Relaxed structures from a DFT study of an adatom of Se on free-standing monolayer GaSe

They can include metastable forms and reference structures, such as a clean host or a free molecule. Learned potentials proposed many of the starting structures, and made any amorphous part.

A slab (Ga72Se73, charge -1, net moment 1 μB), relaxed in HSE06:
145
Lattice="22.6561 0 0 -11.328 19.6207 0 0 0 21" pbc="T T F"
Se 18.896 2.217 6.909
Se 5.64 18.499 6.909
Se -0.005 2.154 7.02
Se 3.766 2.178 6.978
Se 7.546 2.179 6.967
Se 11.327 2.179 6.957
Se 15.112 2.176 6.955
Se -1.881 5.449 6.979
Se 1.885 5.442 6.981
Se 5.66 5.45 6.971
Se 9.437 5.452 6.963
Se 13.217 5.452 6.957
Se 16.992 5.458 6.961
Se -3.775 8.724 6.969
Se 0.002 8.72 6.975
Se 3.775 8.721 6.976
Se 7.551 8.724 6.971
Se 11.327 8.726 6.967
Se 15.103 8.728 6.965
Se -5.668 11.997 6.976
Se -1.889 11.991 6.975
Se 1.889 11.989 6.976
Se 5.669 11.998 6.982
Se 9.437 12.001 6.978
Se 13.215 12.001 6.972
Se -7.572 15.272 7.01
Se -3.784 15.261 6.976
Se -0.003 15.258 6.97
Se 3.78 15.255 6.98
Se 7.572 15.278 7.021
Se 11.322 15.283 7.018
Se -9.462 18.525 7.018
Se -5.673 18.526 6.971
Se -1.895 18.528 6.964
Se 1.881 18.527 6.961
Se 9.423 18.54 7.038
Ga 18.807 0.043 8.133
Ga 1.879 3.26 8.148
Ga 5.655 3.265 8.123
Ga 9.44 3.268 8.112
Ga 13.225 3.265 8.105
Ga 17.017 3.259 8.1
Ga 20.756 3.261 8.137
Ga -3.775 6.539 8.119
Ga 0 6.539 8.132
Ga 3.771 6.537 8.127
Ga 7.55 6.542 8.119
Ga 11.33 6.542 8.112
Ga 15.107 6.543 8.112
Ga -5.665 9.813 8.122
Ga -1.888 9.81 8.126
Ga 1.887 9.811 8.129
Ga 5.665 9.816 8.127
Ga 9.44 9.821 8.124
Ga 13.216 9.821 8.119
Ga -3.779 13.082 8.128
Ga 0.001 13.081 8.126
Ga 3.777 13.082 8.133
Ga 7.556 13.093 8.148
Ga 11.327 13.091 8.141
Ga 15.098 13.085 8.139
Ga -5.671 16.354 8.139
Ga -1.891 16.35 8.122
Ga 1.89 16.351 8.12
Ga 5.666 16.366 8.138
Ga -7.562 19.617 8.14
Ga -3.785 19.616 8.119
Ga -0.001 19.617 8.112
Ga 3.798 19.605 8.101
Ga 9.446 16.38 8.223
Ga 13.199 16.361 8.197
Ga 11.306 19.602 8.222
Ga 17.022 3.246 10.558
Ga 20.758 3.247 10.597
Ga 1.878 3.258 10.602
Ga 5.655 3.263 10.579
Ga 9.442 3.267 10.568
Ga 13.227 3.264 10.559
Ga -0.002 6.536 10.587
Ga 3.772 6.538 10.583
Ga 7.551 6.541 10.575
Ga 11.332 6.54 10.568
Ga 15.11 6.54 10.567
Ga 18.88 6.535 10.575
Ga -5.663 9.81 10.578
Ga -1.888 9.809 10.582
Ga 1.887 9.811 10.585
Ga 5.664 9.816 10.583
Ga 9.441 9.822 10.579
Ga 13.218 9.818 10.575
Ga -3.776 13.081 10.585
Ga 0.001 13.082 10.582
Ga 3.779 13.084 10.588
Ga 7.558 13.096 10.603
Ga 11.33 13.115 10.592
Ga 15.101 13.081 10.595
Ga -5.666 16.353 10.594
Ga -1.887 16.351 10.578
Ga 1.893 16.354 10.576
Ga 5.679 16.371 10.598
Ga -7.581 19.602 10.592
Ga -3.782 19.615 10.575
Ga 0.003 19.616 10.567
Ga 3.813 19.607 10.558
Ga 7.619 19.582 10.606
Ga 9.473 16.369 10.694
Ga 13.195 16.363 10.663
Ga 11.328 19.584 10.693
Se 3.781 2.177 11.737
Se 7.556 2.18 11.721
Se 11.333 2.181 11.714
Se 15.112 2.176 11.7
Se 18.872 2.183 11.75
Se 5.666 5.449 11.727
Se 9.443 5.449 11.719
Se 13.218 5.446 11.714
Se 16.988 5.445 11.711
Se -1.891 5.451 11.73
Se 1.889 5.454 11.74
Se -3.777 8.718 11.729
Se -0.001 8.722 11.735
Se 3.776 8.72 11.732
Se 7.554 8.719 11.728
Se 11.33 8.718 11.722
Se 15.104 8.718 11.724
Se -5.659 11.985 11.735
Se -1.886 11.99 11.732
Se 1.886 11.991 11.736
Se 5.661 11.987 11.74
Se 9.445 11.987 11.738
Se 13.216 11.983 11.735
Se -3.769 15.259 11.735
Se 0.002 15.263 11.729
Se 3.773 15.263 11.73
Se -5.657 18.535 11.734
Se -1.886 18.533 11.724
Se 1.89 18.537 11.712
Se -0.002 2.194 11.769
Se 11.346 15.225 11.829
Se -7.536 15.251 11.754
Se 7.54 15.256 11.77
Se -9.4 18.533 11.828
Se 5.657 18.537 11.75
Se 9.572 18.455 12.03
Se 10.574 17.876 14.091

A slab (Ga72Se73, charge -2), relaxed in r2SCAN+rVV10:
145
Lattice="22.5035 0 0 -11.2517 19.4886 0 0 0 21" pbc="T T F"
Se 18.766 2.233 6.758
Se 5.571 18.354 6.76
Se 3.72 2.163 6.904
Se 7.479 2.164 6.887
Se 11.238 2.164 6.865
Se 15.005 2.159 6.855
Se -1.872 5.414 6.898
Se 1.857 5.396 6.913
Se 5.608 5.413 6.896
Se 9.36 5.418 6.879
Se 13.116 5.419 6.865
Se 16.864 5.432 6.868
Se -3.759 8.671 6.883
Se -0.007 8.662 6.898
Se 3.74 8.663 6.904
Se 7.489 8.67 6.897
Se 11.237 8.675 6.887
Se 14.988 8.678 6.877
Se -5.644 11.922 6.898
Se -1.888 11.913 6.894
Se 1.867 11.909 6.898
Se 5.628 11.927 6.913
Se 9.358 11.93 6.904
Se 13.113 11.932 6.894
Se 3.748 15.148 6.898
Se -7.541 15.176 6.945
Se -3.775 15.161 6.898
Se -0.016 15.154 6.883
Se -5.656 18.401 6.894
Se -1.9 18.403 6.877
Se 1.85 18.401 6.868
Se -0.022 2.106 7.001
Se 7.539 15.2 7.001
Se 11.221 15.203 6.996
Se -9.435 18.403 6.995
Se 9.324 18.432 6.993
Ga 9.367 3.244 8.03
Ga 13.137 3.237 8.012
Ga 16.92 3.228 7.997
Ga 7.487 6.5 8.046
Ga 11.246 6.5 8.031
Ga 14.997 6.503 8.028
Ga 18.745 6.493 8.036
Ga -1.887 9.744 8.05
Ga 16.866 9.75 8.042
Ga 13.116 9.766 8.043
Ga -0.009 12.996 8.05
Ga -1.89 16.241 8.042
Ga 1.871 16.242 8.037
Ga -3.778 19.48 8.042
Ga -0.012 19.482 8.028
Ga 3.786 19.455 7.998
Ga 18.582 0.095 8.112
Ga 1.844 3.226 8.097
Ga 5.595 3.238 8.053
Ga 20.579 3.228 8.065
Ga -0.015 6.492 8.065
Ga 3.729 6.489 8.06
Ga 1.863 9.747 8.059
Ga 5.617 9.76 8.06
Ga 9.366 9.769 8.053
Ga -3.766 12.997 8.054
Ga 3.743 13.001 8.065
Ga 7.501 13.023 8.098
Ga 11.235 13.015 8.081
Ga 14.982 13.005 8.074
Ga -5.651 16.245 8.074
Ga 5.616 16.286 8.066
Ga -7.533 19.485 8.081
Ga 13.097 16.253 8.174
Ga 9.378 16.337 8.255
Ga 11.165 19.433 8.253
Ga 13.147 3.232 10.441
Ga 16.947 3.183 10.434
Ga 3.838 19.453 10.435
Ga 1.841 3.22 10.525
Ga 5.598 3.237 10.484
Ga 9.373 3.243 10.461
Ga 20.583 3.209 10.506
Ga -0.018 6.487 10.495
Ga 3.728 6.491 10.491
Ga 7.489 6.498 10.476
Ga 11.251 6.495 10.461
Ga 15.007 6.489 10.457
Ga 18.742 6.485 10.468
Ga -1.888 9.741 10.482
Ga 1.861 9.747 10.49
Ga 16.869 9.742 10.474
Ga 5.615 9.759 10.491
Ga 9.368 9.767 10.484
Ga 13.122 9.759 10.473
Ga -3.763 12.995 10.486
Ga -0.008 12.997 10.482
Ga 3.745 13.005 10.495
Ga 7.504 13.029 10.526
Ga 11.233 13.046 10.504
Ga 14.985 12.999 10.506
Ga -5.644 16.244 10.506
Ga -1.882 16.242 10.474
Ga 1.876 16.249 10.468
Ga 5.634 16.292 10.507
Ga 7.821 19.3 10.532
Ga -7.56 19.471 10.504
Ga -3.77 19.479 10.473
Ga 0.004 19.48 10.457
Ga 13.092 16.256 10.616
Ga 9.387 16.425 10.725
Ga 11.093 19.38 10.723
Se 18.745 2.126 11.645
Se 7.499 2.166 11.622
Se 11.256 2.166 11.605
Se 15.019 2.151 11.571
Se -1.894 5.417 11.635
Se 5.619 5.413 11.635
Se 9.373 5.411 11.619
Se 13.125 5.402 11.606
Se 16.866 5.393 11.595
Se -3.763 8.658 11.629
Se -0.014 8.665 11.644
Se 3.74 8.663 11.642
Se 7.493 8.66 11.635
Se 11.246 8.657 11.622
Se 14.993 8.655 11.623
Se -5.629 11.9 11.641
Se -1.884 11.91 11.636
Se 1.861 11.912 11.644
Se 13.115 11.899 11.644
Se -3.748 15.158 11.64
Se -0.007 15.164 11.629
Se 3.734 15.166 11.635
Se -5.627 18.414 11.644
Se -1.878 18.41 11.623
Se 1.884 18.419 11.595
Se 5.653 18.426 11.647
Se -0.028 2.183 11.69
Se 3.747 2.165 11.662
Se 1.863 5.419 11.657
Se 5.611 11.911 11.657
Se 9.371 11.906 11.663
Se -7.48 15.141 11.686
Se 7.468 15.166 11.691
Se 11.27 15.105 11.769
Se -9.327 18.41 11.769
Se 9.633 18.253 12.402
Se 10.883 17.527 14.242

A slab (Ga72Se73, charge -2), relaxed in r2SCAN+rVV10:
145
Lattice="22.5035 0 0 -11.2517 19.4886 0 0 0 21" pbc="T T F"
Se -0.02 2.172 6.704
Se 3.732 2.159 6.724
Se 7.495 2.164 6.725
Se 11.256 2.164 6.723
Se 15.019 2.16 6.718
Se 18.773 2.184 6.683
Se -1.874 5.431 6.72
Se 1.872 5.418 6.723
Se 5.621 5.412 6.721
Se 9.375 5.414 6.721
Se 13.13 5.414 6.717
Se 16.879 5.423 6.718
Se -3.752 8.68 6.717
Se 0.003 8.679 6.719
Se 3.753 8.672 6.724
Se 7.502 8.668 6.73
Se 11.25 8.668 6.728
Se 15 8.674 6.719
Se -5.633 11.925 6.73
Se -1.875 11.924 6.725
Se 1.884 11.924 6.731
Se 5.637 11.93 6.741
Se 9.375 11.924 6.744
Se 13.117 11.93 6.737
Se -7.518 15.166 6.744
Se -3.755 15.168 6.728
Se 0.005 15.167 6.727
Se 3.768 15.164 6.742
Se -9.387 18.39 6.719
Se -5.636 18.409 6.731
Se -1.876 18.411 6.727
Se 1.882 18.409 6.728
Se 5.629 18.386 6.701
Se 7.548 15.197 6.838
Se 11.208 15.198 6.837
Se 9.373 18.407 6.772
Ga 1.833 3.23 7.878
Ga 5.601 3.237 7.878
Ga 9.376 3.242 7.878
Ga 13.15 3.238 7.873
Ga 16.921 3.232 7.868
Ga 20.625 3.244 7.887
Ga -3.747 6.505 7.874
Ga -0.004 6.505 7.877
Ga 3.741 6.499 7.878
Ga 7.495 6.496 7.879
Ga 11.257 6.497 7.877
Ga 15.01 6.501 7.874
Ga -5.628 9.757 7.879
Ga -1.875 9.755 7.878
Ga 1.877 9.757 7.882
Ga 5.627 9.762 7.887
Ga 9.376 9.762 7.891
Ga 13.126 9.763 7.883
Ga -7.511 13.011 7.9
Ga -3.754 13.005 7.884
Ga 0.005 13.005 7.885
Ga 3.761 13.011 7.902
Ga 7.511 13.017 7.93
Ga 11.243 13.016 7.926
Ga -5.642 16.246 7.893
Ga -1.875 16.246 7.884
Ga 1.892 16.246 7.89
Ga -9.387 16.265 7.943
Ga 5.637 16.269 7.936
Ga -7.545 19.471 7.892
Ga -3.763 19.483 7.886
Ga 0.011 19.483 7.884
Ga 3.795 19.471 7.883
Ga 0 0.01 7.995
Ga 18.734 0.023 7.979
Ga 9.378 16.35 8.1
Ga 1.816 3.208 10.311
Ga 5.594 3.231 10.309
Ga 9.377 3.239 10.308
Ga 13.159 3.231 10.304
Ga 16.937 3.21 10.301
Ga -1.879 3.26 10.33
Ga -3.75 6.507 10.304
Ga -0.001 6.506 10.307
Ga 3.735 6.492 10.309
Ga 7.493 6.491 10.309
Ga 11.259 6.491 10.307
Ga 15.017 6.493 10.304
Ga -5.627 9.757 10.31
Ga -1.875 9.754 10.31
Ga 1.877 9.757 10.313
Ga 5.621 9.754 10.318
Ga 9.377 9.757 10.322
Ga 13.132 9.754 10.314
Ga -7.512 13.014 10.333
Ga -3.754 13.005 10.316
Ga 0.005 13.006 10.316
Ga 3.763 13.015 10.334
Ga -5.646 16.249 10.325
Ga -1.874 16.247 10.315
Ga 1.897 16.25 10.323
Ga -7.609 19.457 10.323
Ga -3.773 19.48 10.317
Ga 0.024 19.481 10.315
Ga 3.863 19.458 10.315
Ga 7.508 13.016 10.356
Ga 11.247 13.016 10.351
Ga 5.671 16.276 10.372
Ga 13.085 16.272 10.378
Ga 7.937 19.42 10.419
Ga 10.815 19.413 10.44
Ga 9.381 16.381 10.592
Se 16.883 5.412 11.449
Se -0.032 2.184 11.498
Se 3.724 2.158 11.46
Se 7.493 2.167 11.462
Se 11.262 2.167 11.46
Se 15.031 2.159 11.451
Se 18.778 2.186 11.494
Se 1.867 5.411 11.455
Se 5.617 5.407 11.461
Se 9.377 5.409 11.461
Se 13.136 5.407 11.457
Se -1.877 5.454 11.465
Se -3.753 8.678 11.464
Se 0.002 8.678 11.466
Se 3.746 8.66 11.467
Se 7.497 8.654 11.467
Se 11.257 8.654 11.464
Se 15.007 8.66 11.464
Se -5.624 11.917 11.472
Se -1.875 11.921 11.467
Se 1.875 11.919 11.474
Se 5.618 11.898 11.489
Se 9.378 11.894 11.502
Se 13.136 11.897 11.486
Se -7.497 15.165 11.495
Se -3.75 15.168 11.471
Se 0.002 15.169 11.471
Se 3.751 15.169 11.492
Se -9.474 18.437 11.474
Se -5.655 18.416 11.465
Se -1.874 18.413 11.467
Se 1.908 18.418 11.46
Se 5.732 18.442 11.464
Se 7.47 15.114 11.563
Se 11.287 15.108 11.566
Se 9.392 18.149 12.319
Se 9.481 16.974 14.317

A slab (Ga72Se73, charge -2), relaxed in r2SCAN+rVV10:
145
Lattice="22.5035 0 0 -11.2517 19.4886 0 0 0 21" pbc="T T F"
Se -0.02 2.176 6.699
Se 3.733 2.162 6.721
Se 7.495 2.166 6.724
Se 11.257 2.166 6.723
Se 15.02 2.162 6.719
Se 18.773 2.179 6.692
Se -1.875 5.432 6.718
Se 1.872 5.42 6.721
Se 5.622 5.414 6.719
Se 9.376 5.415 6.72
Se 13.131 5.415 6.718
Se 16.881 5.422 6.719
Se -3.752 8.681 6.717
Se 0.003 8.681 6.717
Se 3.753 8.674 6.721
Se 7.502 8.669 6.728
Se 11.251 8.669 6.727
Se 15 8.675 6.72
Se -5.633 11.926 6.729
Se -1.875 11.926 6.724
Se 1.883 11.926 6.73
Se 5.636 11.931 6.738
Se 9.376 11.925 6.741
Se 13.118 11.931 6.737
Se -7.518 15.167 6.742
Se -3.755 15.169 6.727
Se 0.005 15.169 6.726
Se 3.768 15.167 6.741
Se -9.386 18.392 6.715
Se -5.635 18.411 6.73
Se -1.875 18.413 6.726
Se 1.884 18.411 6.729
Se 5.633 18.391 6.709
Se 7.546 15.198 6.836
Se 11.208 15.198 6.836
Se 9.375 18.407 6.77
Ga 1.833 3.232 7.875
Ga 5.602 3.239 7.876
Ga 9.377 3.244 7.877
Ga 13.151 3.239 7.875
Ga 16.92 3.233 7.871
Ga 20.627 3.245 7.887
Ga -3.746 6.506 7.874
Ga -0.004 6.506 7.875
Ga 3.742 6.5 7.876
Ga 7.496 6.498 7.877
Ga 11.257 6.498 7.876
Ga 15.011 6.501 7.874
Ga -5.627 9.758 7.879
Ga -1.875 9.756 7.877
Ga 1.877 9.758 7.88
Ga 5.627 9.763 7.884
Ga 9.377 9.763 7.889
Ga 13.127 9.763 7.883
Ga -7.511 13.013 7.899
Ga -3.754 13.006 7.884
Ga 0.005 13.006 7.884
Ga 3.761 13.013 7.9
Ga 7.511 13.016 7.926
Ga 11.242 13.016 7.925
Ga -5.642 16.248 7.891
Ga -1.875 16.247 7.883
Ga 1.892 16.248 7.89
Ga -9.387 16.268 7.94
Ga 5.637 16.269 7.937
Ga -7.544 19.473 7.889
Ga -3.762 19.484 7.885
Ga 0.012 19.485 7.884
Ga 3.795 19.473 7.886
Ga 0.004 0.013 7.992
Ga 18.743 0.018 7.987
Ga 9.377 16.35 8.096
Ga 1.817 3.21 10.307
Ga 5.594 3.232 10.307
Ga 9.377 3.24 10.308
Ga 13.159 3.232 10.305
Ga 16.937 3.21 10.304
Ga -1.876 3.261 10.33
Ga -3.75 6.508 10.305
Ga -0.001 6.508 10.306
Ga 3.735 6.494 10.306
Ga 7.494 6.493 10.307
Ga 11.26 6.493 10.307
Ga 15.018 6.494 10.305
Ga -5.627 9.759 10.31
Ga -1.875 9.756 10.309
Ga 1.877 9.759 10.311
Ga 5.621 9.755 10.315
Ga 9.377 9.76 10.321
Ga 13.133 9.756 10.314
Ga -7.513 13.016 10.332
Ga -3.754 13.007 10.315
Ga 0.005 13.007 10.315
Ga 3.763 13.017 10.332
Ga -1.875 16.248 10.315
Ga -5.646 16.25 10.323
Ga 1.897 16.251 10.323
Ga -7.61 19.459 10.32
Ga -3.774 19.482 10.315
Ga 0.024 19.482 10.315
Ga 3.861 19.459 10.317
Ga 7.507 13.016 10.352
Ga 11.247 13.017 10.35
Ga 5.67 16.275 10.373
Ga 13.085 16.274 10.375
Ga 7.939 19.418 10.429
Ga 10.815 19.415 10.436
Ga 9.378 16.381 10.589
Se -0.029 2.186 11.496
Se 3.724 2.16 11.457
Se 7.492 2.168 11.461
Se 11.261 2.168 11.46
Se 15.03 2.16 11.454
Se 18.78 2.187 11.495
Se 1.868 5.413 11.452
Se 5.617 5.408 11.458
Se 9.377 5.411 11.46
Se 13.136 5.408 11.457
Se 16.884 5.413 11.45
Se -1.875 5.455 11.465
Se -3.752 8.68 11.464
Se 0.002 8.68 11.465
Se 3.746 8.661 11.465
Se 7.497 8.656 11.464
Se 11.256 8.656 11.464
Se 15.007 8.662 11.464
Se -5.624 11.919 11.471
Se -1.875 11.922 11.466
Se 1.875 11.92 11.472
Se 5.618 11.899 11.486
Se 9.377 11.896 11.501
Se 13.135 11.899 11.485
Se -7.498 15.168 11.493
Se -3.75 15.17 11.471
Se 0.002 15.17 11.47
Se 3.75 15.169 11.492
Se -9.476 18.439 11.47
Se -5.656 18.418 11.463
Se -1.875 18.414 11.466
Se 1.907 18.418 11.461
Se 5.729 18.44 11.467
Se 7.469 15.113 11.562
Se 11.286 15.111 11.563
Se 9.382 18.144 12.319
Se 9.413 16.948 14.308

A slab (Ga72Se73, charge -2), relaxed in HSE06:
145
Lattice="22.6561 0 0 -11.328 19.6207 0 0 0 21" pbc="T T F"
Se -0.021 2.182 6.693
Se 3.758 2.171 6.707
Se 7.545 2.175 6.709
Se 11.332 2.175 6.706
Se 15.12 2.172 6.701
Se 18.9 2.196 6.665
Se 5.659 5.446 6.705
Se 9.439 5.447 6.704
Se 13.219 5.448 6.7
Se -1.887 5.466 6.7
Se 1.884 5.452 6.704
Se 16.994 5.457 6.698
Se -3.777 8.736 6.7
Se 0.002 8.735 6.701
Se 3.778 8.728 6.708
Se 7.552 8.723 6.713
Se 11.327 8.724 6.712
Se 15.101 8.73 6.703
Se -5.671 12.003 6.714
Se -1.888 12.002 6.706
Se 1.896 12.001 6.715
Se 5.675 12.007 6.723
Se 9.439 12.002 6.728
Se 13.206 12.008 6.719
Se -7.568 15.264 6.725
Se -3.781 15.267 6.712
Se 0.004 15.266 6.711
Se 3.792 15.263 6.723
Se -9.451 18.513 6.71
Se -5.674 18.529 6.712
Se -1.889 18.532 6.711
Se 1.894 18.529 6.709
Se 5.666 18.508 6.685
Se 9.436 18.525 6.74
Se 7.602 15.298 6.833
Se 11.281 15.299 6.831
Ga 13.239 3.257 7.85
Ga 17.036 3.252 7.843
Ga -3.772 6.546 7.849
Ga 15.113 6.541 7.85
Ga 1.846 3.25 7.855
Ga 5.639 3.256 7.855
Ga 9.44 3.261 7.854
Ga 20.762 3.265 7.863
Ga -0.004 6.545 7.852
Ga 3.765 6.538 7.854
Ga 7.546 6.537 7.855
Ga 11.333 6.537 7.853
Ga -5.666 9.82 7.856
Ga -1.888 9.819 7.854
Ga 1.889 9.82 7.858
Ga 5.665 9.826 7.863
Ga 9.44 9.825 7.868
Ga 13.215 9.827 7.861
Ga -7.563 13.096 7.878
Ga -3.779 13.089 7.861
Ga 0.004 13.089 7.861
Ga 3.786 13.095 7.878
Ga 7.561 13.099 7.909
Ga 11.319 13.098 7.905
Ga -9.447 16.371 7.922
Ga -5.68 16.353 7.87
Ga -1.888 16.352 7.861
Ga 1.904 16.353 7.867
Ga 5.671 16.375 7.915
Ga -7.593 19.601 7.869
Ga -3.79 19.61 7.863
Ga 0.012 19.611 7.861
Ga 3.819 19.599 7.859
Ga 18.867 0.017 7.955
Ga 22.645 0 7.975
Ga 9.441 16.47 8.082
Ga 1.83 3.229 10.312
Ga 5.631 3.249 10.31
Ga 13.248 3.249 10.305
Ga 17.052 3.231 10.301
Ga -1.893 3.279 10.332
Ga 9.441 3.257 10.31
Ga -3.775 6.547 10.305
Ga -0.002 6.547 10.308
Ga 3.759 6.531 10.31
Ga 7.545 6.531 10.311
Ga 11.336 6.531 10.309
Ga 15.12 6.534 10.305
Ga -5.665 9.819 10.312
Ga -1.888 9.819 10.311
Ga 1.889 9.82 10.314
Ga 5.659 9.817 10.319
Ga 9.44 9.82 10.324
Ga 13.222 9.817 10.317
Ga -7.563 13.098 10.335
Ga -3.778 13.09 10.318
Ga 0.004 13.09 10.318
Ga 3.789 13.099 10.335
Ga -5.684 16.355 10.327
Ga -1.887 16.353 10.317
Ga 1.91 16.357 10.324
Ga -7.658 19.585 10.325
Ga -3.8 19.607 10.318
Ga 0.026 19.608 10.316
Ga 3.889 19.586 10.315
Ga 7.557 13.095 10.36
Ga 11.326 13.095 10.355
Ga 5.708 16.383 10.374
Ga 13.176 16.378 10.382
Ga 8 19.55 10.425
Ga 10.879 19.54 10.45
Ga 9.445 16.486 10.602
Se 15.133 2.17 11.444
Se 16.998 5.447 11.444
Se -0.032 2.2 11.491
Se 3.749 2.17 11.455
Se 7.544 2.177 11.455
Se 11.339 2.178 11.454
Se 18.904 2.203 11.49
Se 1.879 5.446 11.452
Se 5.655 5.44 11.454
Se 9.441 5.442 11.456
Se 13.226 5.44 11.45
Se -1.889 5.489 11.46
Se -3.777 8.734 11.458
Se 0.001 8.734 11.46
Se 3.771 8.715 11.46
Se 7.548 8.708 11.461
Se 11.333 8.708 11.459
Se 15.109 8.715 11.458
Se -5.661 11.994 11.466
Se -1.887 11.998 11.464
Se 1.887 11.996 11.468
Se 5.654 11.973 11.488
Se 9.442 11.969 11.499
Se 13.227 11.972 11.485
Se -7.545 15.262 11.492
Se -3.775 15.267 11.466
Se 0.003 15.268 11.465
Se 3.775 15.267 11.487
Se -5.692 18.536 11.462
Se -1.886 18.534 11.46
Se 1.922 18.538 11.456
Se -9.536 18.558 11.465
Se 5.772 18.564 11.455
Se 7.518 15.209 11.555
Se 11.366 15.203 11.559
Se 9.463 18.24 12.346
Se 9.572 17.083 14.335

A slab (Ga72Se73), relaxed in r2SCAN+rVV10:
145
Lattice="22.5035 0 0 -11.2517 19.4886 0 0 0 21" pbc="T T F"
Se 9.205 18.307 7.659
Se 0.032 2.358 7.771
Se -9.196 18.337 7.769
Se 7.513 2.174 8.111
Se 11.262 2.166 8.129
Se 15.016 2.159 8.114
Se 5.639 5.42 8.112
Se 9.388 5.42 8.125
Se 13.136 5.414 8.125
Se 16.886 5.401 8.111
Se -3.749 8.655 8.122
Se -0.001 8.661 8.111
Se 3.751 8.663 8.118
Se 7.507 8.67 8.129
Se 11.256 8.669 8.126
Se 15.005 8.663 8.131
Se -5.631 11.914 8.122
Se -1.882 11.906 8.127
Se 1.869 11.902 8.125
Se 5.623 11.909 8.124
Se 9.378 11.924 8.115
Se 13.121 11.923 8.111
Se 3.73 15.146 8.114
Se -3.751 15.157 8.11
Se -0.01 15.156 8.125
Se 7.48 15.151 8.131
Se -1.875 18.406 8.118
Se 1.873 18.403 8.124
Se 5.609 18.39 8.132
Se 18.792 2.124 8.211
Se 3.756 2.169 8.177
Se -1.873 5.395 8.159
Se 1.89 5.411 8.166
Se -7.517 15.169 8.16
Se 11.235 15.211 8.212
Se -5.623 18.42 8.168
Ga 0.019 0.012 8.309
Ga 7.523 0.018 9.287
Ga -1.774 3.183 9.271
Ga 1.82 3.209 9.267
Ga 13.146 3.245 9.282
Ga 16.88 3.243 9.288
Ga 5.659 3.267 9.287
Ga 9.388 3.254 9.282
Ga -0.002 6.51 9.287
Ga 3.777 6.507 9.287
Ga 7.512 6.503 9.282
Ga 11.263 6.503 9.284
Ga 15.016 6.49 9.282
Ga 18.745 6.49 9.286
Ga -5.621 9.747 9.283
Ga -1.875 9.738 9.282
Ga 1.872 9.738 9.282
Ga 5.624 9.748 9.284
Ga 9.383 9.762 9.283
Ga 13.128 9.759 9.282
Ga -3.756 12.996 9.282
Ga -0.005 12.99 9.283
Ga 3.744 12.989 9.283
Ga 7.499 12.996 9.286
Ga 11.248 12.996 9.288
Ga 14.993 12.989 9.286
Ga -5.615 16.231 9.287
Ga -1.883 16.24 9.282
Ga 1.869 16.236 9.283
Ga 5.6 16.225 9.283
Ga -9.383 16.361 9.271
Ga 9.327 16.375 9.261
Ga 7.594 19.379 9.259
Ga -7.567 19.46 9.266
Ga 0.002 19.484 9.283
Ga 3.752 19.485 9.285
Se 10.662 19.15 10.501
Ga 7.523 0.018 11.71
Ga -1.774 3.182 11.727
Ga 1.819 3.209 11.732
Ga 13.146 3.245 11.715
Ga 16.881 3.242 11.71
Ga 5.659 3.267 11.711
Ga 9.387 3.254 11.716
Ga -0.002 6.51 11.711
Ga 3.777 6.507 11.711
Ga 7.512 6.503 11.716
Ga 11.263 6.502 11.714
Ga 15.016 6.489 11.716
Ga 18.745 6.49 11.711
Ga -5.621 9.747 11.715
Ga -1.875 9.738 11.715
Ga 1.872 9.738 11.715
Ga 5.624 9.748 11.715
Ga 9.383 9.762 11.716
Ga 13.128 9.759 11.716
Ga -3.756 12.996 11.715
Ga -0.005 12.989 11.714
Ga 3.744 12.989 11.715
Ga 7.499 12.996 11.713
Ga 11.248 12.996 11.71
Ga 14.993 12.989 11.712
Ga -5.615 16.231 11.71
Ga -1.883 16.24 11.715
Ga 1.869 16.236 11.715
Ga 5.6 16.225 11.715
Ga -9.383 16.361 11.728
Ga 9.327 16.375 11.74
Ga 7.594 19.378 11.737
Ga -7.567 19.46 11.732
Ga 0.002 19.484 11.715
Ga 3.752 19.485 11.712
Ga 0.019 0.012 12.693
Se 18.792 2.123 12.786
Se 3.755 2.168 12.82
Se -1.874 5.395 12.838
Se 1.889 5.411 12.831
Se -7.517 15.169 12.837
Se 11.235 15.211 12.787
Se -5.623 18.42 12.829
Se 7.513 2.174 12.887
Se 11.262 2.166 12.869
Se 15.016 2.159 12.883
Se 5.639 5.42 12.886
Se 9.388 5.42 12.874
Se 13.136 5.413 12.872
Se 16.886 5.401 12.886
Se -3.749 8.655 12.875
Se -0.001 8.661 12.886
Se 3.751 8.663 12.88
Se 7.507 8.67 12.87
Se 11.256 8.669 12.872
Se 15.005 8.663 12.867
Se -5.63 11.914 12.875
Se -1.882 11.906 12.871
Se 1.868 11.902 12.873
Se 5.622 11.909 12.874
Se 9.378 11.924 12.884
Se 13.121 11.923 12.887
Se 3.729 15.145 12.883
Se -3.751 15.157 12.887
Se -0.01 15.156 12.872
Se 7.479 15.15 12.868
Se -1.875 18.406 12.879
Se 1.873 18.403 12.874
Se 5.609 18.39 12.865
Se 0.032 2.359 13.229
Se -9.195 18.337 13.231
Se 9.203 18.307 13.341
